Relaxed surfaces of ZnCd5O6 (P31m)

Miller indices refer to the conventional cell with roughly a = 6.2 Å, c = 5.7 Å. A slab's termination, or an adsorbate's site, needn't be the most stable one. Unless it was free, the lattice is the bulk crystal's, which may come from another functional.

A (11-20) slab (20 Cd, 24 O and 4 Zn atoms), relaxed in r2SCAN with the first 24 atoms held:
48
Lattice="5.5981 0 0 0 10.7015 0 0 0 24.8396" pbc="T T F"
O 4.997 5.351 10.279
Cd 2.78 5.351 10.386
O 4.997 1.643 10.522
Cd 2.78 1.736 10.469
Cd 2.78 8.966 10.469
O 4.997 9.058 10.522
O 1.943 0 11.471
Zn 5.577 0 11.471
O 2.17 3.567 11.471
Cd 5.556 3.567 11.471
O 2.17 7.134 11.471
Cd 5.556 7.134 11.471
O 4.997 0 13.369
Cd 2.78 0 13.475
Cd 2.78 3.615 13.558
O 4.997 3.707 13.612
O 4.997 6.994 13.612
Cd 2.78 7.087 13.558
O 2.17 1.784 14.56
Cd 5.556 1.784 14.56
O 1.943 5.351 14.56
Zn 5.577 5.351 14.56
O 2.17 8.918 14.56
Cd 5.556 8.918 14.56
O 5.052 0 7.266
Cd 2.973 0 7.476
O 5.025 3.703 7.516
O 5.025 6.999 7.516
Cd 2.945 3.623 7.587
Cd 2.945 7.078 7.587
O 2.177 1.781 8.33
Cd 5.565 1.791 8.343
O 1.947 5.351 8.328
Zn 5.572 5.351 8.343
O 2.177 8.921 8.33
Cd 5.565 8.91 8.343
O 4.952 5.351 16.457
O 4.932 1.639 16.69
Cd 2.726 1.736 16.747
Cd 2.738 5.351 16.653
Cd 2.726 8.965 16.747
O 4.932 9.063 16.69
Zn 0.137 0 17.245
Cd 0.108 3.54 17.361
Cd 0.108 7.161 17.361
O 1.921 0 17.684
O 2.169 3.571 17.691
O 2.169 7.131 17.691

A (10-10) slab (10 Cd, 12 O and 2 Zn atoms), relaxed in r2SCAN:
24
Lattice="5.5981 0 0 0 6.1785 0 0 0 23.2979" pbc="T T F"
O 2.153 0.051 7.073
O 4.948 4.029 7.391
Cd 2.856 4.267 7.393
Cd 0.089 6.009 7.467
Cd 2.765 1.097 8.872
O 4.972 1.185 9.013
O 1.928 3.103 8.958
Zn 5.557 3.068 8.961
O 4.974 4.026 10.62
O 2.164 0.003 10.7
Cd 2.755 4.076 10.747
Cd 5.544 6.155 10.79
Cd 5.544 3.066 12.508
Cd 2.755 0.986 12.551
O 2.164 3.092 12.598
O 4.974 0.937 12.677
O 1.928 0.014 14.34
O 4.972 4.274 14.285
Zn 5.557 6.157 14.336
Cd 2.765 4.186 14.426
Cd 0.089 2.92 15.831
O 4.948 0.939 15.907
Cd 2.856 1.178 15.905
O 2.153 3.14 16.225

A (21-30) slab (30 Cd, 36 O and 6 Zn atoms), relaxed in r2SCAN with the first 28 atoms held:
72
Lattice="5.5981 0 0 0 16.3468 0 0 0 26.4963" pbc="T T F"
Cd 2.78 9.782 11.235
O 2.17 15.179 11.217
Cd 5.556 15.179 11.217
O 4.997 9.883 11.27
O 4.997 6.197 11.732
Cd 2.78 6.217 11.837
O 1.943 11.676 11.891
Zn 5.577 11.676 11.891
Cd 2.78 2.683 12.601
O 2.17 8.173 12.565
Cd 5.556 8.173 12.565
O 4.997 2.602 12.671
O 2.17 4.671 13.239
Cd 5.556 4.671 13.239
Cd 2.78 15.62 13.257
O 4.997 15.721 13.292
O 4.997 12.035 13.754
O 1.943 1.168 13.913
Zn 5.577 1.168 13.913
Cd 2.78 12.055 13.859
Cd 2.78 8.521 14.623
O 2.17 14.012 14.587
Cd 5.556 14.012 14.587
O 4.997 8.44 14.693
Cd 2.78 5.112 15.28
O 4.997 5.213 15.315
O 2.17 10.509 15.262
Cd 5.556 10.509 15.262
O 5.002 14.57 7.3
Cd 2.916 14.701 7.367
O 1.939 0.154 7.809
O 5.029 10.891 7.772
Cd 2.947 11.001 7.982
Zn 0.16 16.06 8.132
O 2.192 12.945 8.432
Cd 5.574 12.833 8.478
O 5.004 7.299 8.72
Cd 2.922 7.407 8.769
O 2.175 9.373 9.132
Cd 5.557 9.33 9.152
O 4.991 4.056 9.32
Cd 2.903 3.976 9.382
Cd 2.772 0.409 9.795
O 4.98 0.384 9.758
O 1.936 5.832 9.813
Zn 5.557 5.828 9.826
O 2.161 2.347 10.535
Cd 5.557 2.379 10.527
Cd 2.783 13.197 10.572
O 4.995 13.119 10.653
O 4.963 1.484 15.756
Cd 2.758 1.496 15.926
Zn 0.005 6.991 15.894
O 1.965 7.008 15.99
Cd 5.563 3.448 16.538
O 2.168 3.481 16.599
O 4.941 14.275 16.713
Cd 2.729 14.389 16.749
Cd 0.107 16.278 17.05
O 4.942 11.029 17.332
O 2.178 0.027 17.365
Cd 2.732 10.935 17.411
Zn 0.138 12.751 17.546
O 4.966 7.309 17.785
O 1.929 12.832 17.962
Cd 2.76 7.342 18.065
Cd 0.117 9.254 18.31
O 4.988 3.663 18.618
Cd 2.9 3.939 18.584
O 2.176 9.302 18.674
Cd 0.111 5.619 18.949
O 2.164 5.736 19.391

A (11-23) slab (35 Cd, 42 O and 7 Zn atoms), relaxed in r2SCAN with the first 33 atoms held:
84
Lattice="10.7015 0 0 5.3507 10.8273 0 0 0 25.5609" pbc="T T F"
Cd 1.784 0.228 10.645
Cd 8.918 0.228 10.645
Zn 5.351 0.239 10.664
O 10.701 3.899 10.747
O 9.058 9.955 10.657
O 12.345 9.955 10.657
O 5.351 9.747 10.783
O 3.567 4.016 10.941
O 7.134 4.016 10.941
Cd 5.351 3.403 12.024
Cd 1.736 3.474 11.982
Cd 8.966 3.474 11.982
Cd 8.918 8.411 12.242
Cd 12.485 8.411 12.242
O 5.351 1.255 12.344
O 3.707 7.31 12.255
O 6.994 7.31 12.255
Zn 5.351 8.422 12.261
O 10.701 7.102 12.38
O 1.784 1.372 12.539
O 8.918 1.372 12.539
Cd 3.615 0.83 13.579
Cd 7.087 0.83 13.579
Cd 10.701 0.759 13.622
Cd 3.567 5.767 13.839
Cd 7.134 5.767 13.839
O 9.058 4.666 13.852
O 12.345 4.666 13.852
Zn 10.701 5.778 13.858
O 5.351 9.438 13.941
O 5.351 4.458 13.977
O 8.918 9.555 14.136
O 12.485 9.555 14.136
O 3.674 4.27 7.466
O 7.025 4.277 7.472
O 10.701 9.073 7.501
O 10.7 4.356 7.6
Cd 8.839 5.275 7.675
Cd 12.564 5.272 7.672
Cd 5.348 0.218 7.757
Zn 5.347 4.967 7.795
Cd 10.703 0.367 8.03
O 6.945 9.692 8.112
O 14.457 9.7 8.113
Cd 8.798 8.833 8.664
Cd 12.606 8.834 8.662
Cd 5.347 8.453 8.885
O 1.507 1.784 9.046
Zn 10.701 3.035 9.024
O 9.191 1.787 9.058
Cd 3.4 2.791 9.063
Cd 7.297 2.789 9.059
O 5.349 1.677 9.176
O 5.348 6.345 9.152
O 8.9 6.736 9.305
O 12.504 6.736 9.297
Cd 3.575 6.123 10.424
Cd 7.122 6.12 10.415
Cd 10.705 6.093 10.393
Cd 7.063 8.862 15.214
Cd 14.339 9.047 15.242
Cd 10.709 9.023 15.251
O 3.875 1.973 15.404
O 7.219 2.16 15.414
Zn 5.456 3.074 15.447
Cd 9.255 3.062 15.36
O 11.043 1.895 15.516
Cd 2.062 3.218 15.636
O 10.606 6.866 15.559
O 3.471 6.987 15.693
O 6.852 6.736 15.861
Cd 12.274 6.093 16.524
Cd 8.797 6.193 16.46
Zn 10.875 0.359 16.698
Cd 4.761 5.654 16.741
Cd 3.599 0.357 16.848
Cd 7.173 0.421 16.798
O 14.489 10.586 16.809
O 7.094 10.249 16.938
O 2.769 4.578 17.137
O 10.78 10.194 17.109
O 5.527 3.758 17.331
O 9.379 4.291 17.283
Cd 7.471 3.799 17.669
